Relaxed structures from a DFT study of a free-standing 0.44 nm diameter [100] nanowire of IrSi (Pnma); 6 atoms per repeat

They can include metastable forms, forms that only their symmetry keeps from distorting, and reference structures, such as a clean host or a free molecule. Many lattices were held, and may come from another functional.

A wire (3 Ir and 3 Si atoms), relaxed in PBEsol:
6
Lattice="5.5489 0 0 0 15.3 0 0 -7.65 13.2502" pbc="T F F"
Ir 0.115 2.27 4.829
Si 4.382 3.527 6.036
Si 1.285 2.906 6.545
Si 1.473 5.784 6.912
Ir 2.866 4.138 7.597
Ir 0.009 4.325 7.831

A wire (3 Ir and 3 Si atoms), relaxed in r2SCAN:
6
Lattice="5.5489 0 0 0 15.3 0 0 -7.65 13.2502" pbc="T F F"
Ir 0.099 2.285 4.798
Si 4.387 3.527 6.032
Si 1.266 2.917 6.511
Si 1.483 5.802 6.992
Ir 2.856 4.11 7.584
Ir 0.007 4.31 7.833

A wire (3 Ir and 3 Si atoms, net moment 1 μB), relaxed in r2SCAN:
6
Lattice="5.5489 0 0 0 15.3 0 0 -7.65 13.2502" pbc="T F F"
Ir 0.092 2.27 4.803
Si 4.381 3.509 6.041
Si 1.28 2.933 6.486
Si 1.479 5.817 7.008
Ir 2.851 4.12 7.586
Ir 0.017 4.301 7.826
